Relaxed structures from a DFT study of the gas-phase reaction Al(CH3CH(CH3)O)(CH3)2 + cyclo[OSiH2OSiH2OSiH2OSiH2] → Al(OSiH2OSiH2OSiH2OSiH2OCH(CH3)2)(CH3)2; second reactant: a molecular model of a siloxane ring of four Si, surface modeled: silica

They can include metastable forms and fragments. Learned potentials proposed many of the starting structures.

A free molecule (8 H, 4 O and 4 Si atoms, singlet), relaxed in ωB97X-D3(BJ):
16
pbc="F F F"
O 1.187 -1.262 -0.604
Si 0.282 -2.11 0.459
H -0.354 -3.218 -0.289
H 1.133 -2.607 1.562
O -0.866 -1.156 1.121
Si -2.059 -0.122 0.7
H -2.556 0.509 1.943
H -3.129 -0.851 -0.014
O -1.489 1.025 -0.315
Si -0.278 2.113 -0.446
H -0.427 3.16 0.589
H -0.337 2.677 -1.813
O 1.168 1.392 -0.204
Si 2.055 0.118 -0.713
H 3.247 0.034 0.158
H 2.423 0.297 -2.135

A free molecule (1 Al, 5 C, 21 H, 5 O and 4 Si atoms, singlet), relaxed in ωB97X-D3(BJ):
36
pbc="F F F"
Al -0.438 0.868 0.911
C 0.247 1.417 2.665
H 1.199 0.918 2.917
H 0.452 2.504 2.673
H -0.456 1.227 3.494
C -2.329 1.092 0.455
H -3.026 0.7 1.216
H -2.598 0.636 -0.513
H -2.548 2.171 0.361
C -1.155 -1.733 2.633
H -1.877 -0.903 2.614
H -0.291 -1.436 3.243
H -1.643 -2.595 3.113
C -0.727 -2.124 1.231
H -0.013 -2.96 1.292
C -1.88 -2.501 0.317
H -1.519 -2.765 -0.688
H -2.591 -1.666 0.225
H -2.411 -3.372 0.73
O 0.023 -1.008 0.637
Si 1.089 -1.323 -0.651
H 1.258 -2.792 -0.564
H 2.382 -0.664 -0.421
O 0.403 -1.024 -2.083
Si -0.094 0.139 -3.133
H -0.602 -0.584 -4.32
H -1.156 0.963 -2.527
O 1.156 1.065 -3.612
Si 2.661 1.523 -3.17
H 3.469 0.299 -2.932
H 3.229 2.336 -4.264
O 2.632 2.425 -1.818
Si 1.95 2.326 -0.327
H 1.532 3.695 0.064
H 2.989 1.826 0.612
O 0.682 1.318 -0.378

An intermediate (1 Al, 5 C, 21 H, 5 O and 4 Si atoms, singlet), relaxed in ωB97X-D3(BJ):
36
pbc="F F F"
Al -0.202 1.581 -0.043
C 0.105 3.091 -1.239
H 0.454 2.765 -2.234
H -0.813 3.685 -1.395
H 0.862 3.785 -0.834
C -0.733 1.8 1.823
H -0.866 0.829 2.329
H 0.029 2.363 2.391
H -1.678 2.359 1.931
C -3.129 -0.394 -0.072
H -2.702 -1.066 0.687
H -3.27 0.598 0.387
H -4.116 -0.78 -0.369
C -2.204 -0.296 -1.278
H -2.079 -1.302 -1.72
C -2.714 0.656 -2.351
H -2.004 0.709 -3.19
H -3.69 0.322 -2.736
H -2.838 1.671 -1.939
O -0.908 0.124 -0.859
O 2.565 -2.974 1.831
Si 2.445 -3.282 0.217
H 3.767 -3.738 -0.267
H 1.417 -4.335 0.029
O 2.037 -1.917 -0.562
Si 0.561 -1.088 -0.804
H -0.287 -1.989 0.022
H 0.513 -1.182 -2.278
O 1.25 0.368 -0.105
Si 2.764 0.555 0.585
H 3.819 0.208 -0.38
H 2.796 1.994 0.931
O 2.885 -0.305 1.954
Si 2.26 -1.628 2.698
H 0.795 -1.433 2.821
H 2.909 -1.754 4.018

The reactants' complex (1 Al, 5 C, 21 H, 5 O and 4 Si atoms, singlet), relaxed in ωB97X-D3(BJ):
36
pbc="F F F"
Al 1.081 -0.383 0.832
C 0.368 -0.189 2.652
H -0.47 0.514 2.785
H -0.012 -1.179 2.966
H 1.154 0.084 3.377
C 2.851 -1.217 0.684
H 3.617 -0.59 1.175
H 2.873 -2.192 1.2
H 3.188 -1.393 -0.351
C 0.128 -3.017 -0.426
H 1.17 -2.979 -0.774
H 0.132 -3.061 0.678
H -0.325 -3.952 -0.792
C -0.662 -1.802 -0.912
H -0.631 -1.802 -2.019
C -2.122 -1.877 -0.476
H -2.681 -1.004 -0.843
H -2.605 -2.789 -0.864
H -2.19 -1.888 0.625
O -0.084 -0.588 -0.467
O 0.194 2.007 -2.154
Si 1.59 1.537 -1.487
H 2.092 0.239 -1.952
H 2.569 2.62 -1.711
O 1.402 1.461 0.198
Si 0.75 2.736 1.089
H 1.182 3.958 0.377
H 1.302 2.648 2.449
O -0.857 2.64 1.094
Si -2.257 1.956 0.579
H -3.336 2.914 0.903
H -2.456 0.669 1.268
O -2.241 1.749 -1.033
Si -1.365 1.546 -2.388
H -1.909 2.47 -3.408
H -1.437 0.153 -2.867
